Relaxed crystal structures

Y2SnSe5 (Amm2), relaxed in r2SCAN+rVV10:
{"group": "Amm2", "cell": {"a": 3.926, "b": 4.194, "c": 23.344}, "sites": [["Y", "2a", 0, 0, 0], ["Y", "2b", 0.5, 0, 0.3416], ["Sn", "2a", 0, 0, 0.6471], ["Se", "2a", 0, 0, 0.2458], ["Se", "2a", 0, 0, 0.8762], ["Se", "2b", 0.5, 0, 0.0956], ["Se", "2b", 0.5, 0, 0.4707], ["Se", "2b", 0.5, 0, 0.7465]]}

Y2SnSe5 (Pbam), relaxed in r2SCAN+rVV10:
{"group": "Pbam", "cell": {"a": 11.899, "b": 8.098, "c": 3.951}, "sites": [["Y", "4h", 0.3262, 0.0239, 0.5], ["Sn", "2a", 0, 0, 0], ["Se", "2c", 0, 0.5, 0], ["Se", "4g", 0.3059, 0.3185, 0], ["Se", "4h", 0.1011, 0.1689, 0.5]]}

Y2SnSe5 (C2/m), relaxed in r2SCAN+rVV10:
{"group": "C2/m", "cell": {"a": 13.834, "b": 3.95, "c": 10.056, "beta": 122.32}, "sites": [["Sn", "2a", 0, 0, 0], ["Y", "4i", 0.5946, 0, 0.4009], ["Se", "2c", 0, 0, 0.5], ["Se", "4i", 0.5955, 0, 0.9217], ["Se", "4i", 0.1908, 0, 0.3062]]}

Y2SnSe5 (P21/m), relaxed in r2SCAN+rVV10:
{"group": "P2_1/m", "cell": {"a": 9.59, "b": 5.597, "c": 9.23, "beta": 126.82}, "sites": [["Y", "2e", 0.6651, 0.25, -0.0243], ["Y", "2e", -0.0138, 0.25, 0.6257], ["Sn", "2e", 0.325, 0.25, 0.3533], ["Se", "2e", 0.2171, 0.25, 0.0131], ["Se", "2e", 0.0155, 0.25, 0.3068], ["Se", "2e", 0.7012, 0.25, 0.6775], ["Se", "4f", 0.3267, -0.0005, 0.7324]]}

Y2SnSe5 (C2/c), relaxed in r2SCAN+rVV10:
{"group": "C2/c", "cell": {"a": 15.436, "b": 6.896, "c": 7.492, "beta": 95.3}, "sites": [["Sn", "4c", 0.25, 0.25, 0], ["Y", "8f", 0.4076, 0.7217, 0.9345], ["Se", "8f", 0.4115, 0.1092, 0.084], ["Se", "8f", 0.278, 0.4077, 0.674], ["Se", "4e", 0, 0.069, 0.25]]}

Y2SnSe5 (C2/m), relaxed in r2SCAN+rVV10:
{"group": "C2/m", "cell": {"a": 12.769, "b": 3.94, "c": 8.632, "beta": 116.69}, "sites": [["Sn", "2a", 0, 0, 0], ["Y", "4i", 0.8304, 0, 0.3094], ["Se", "2d", 0.5, 0, 0.5], ["Se", "4i", 0.6358, 0, 0.9497], ["Se", "4i", 0.1706, 0, 0.3227]]}
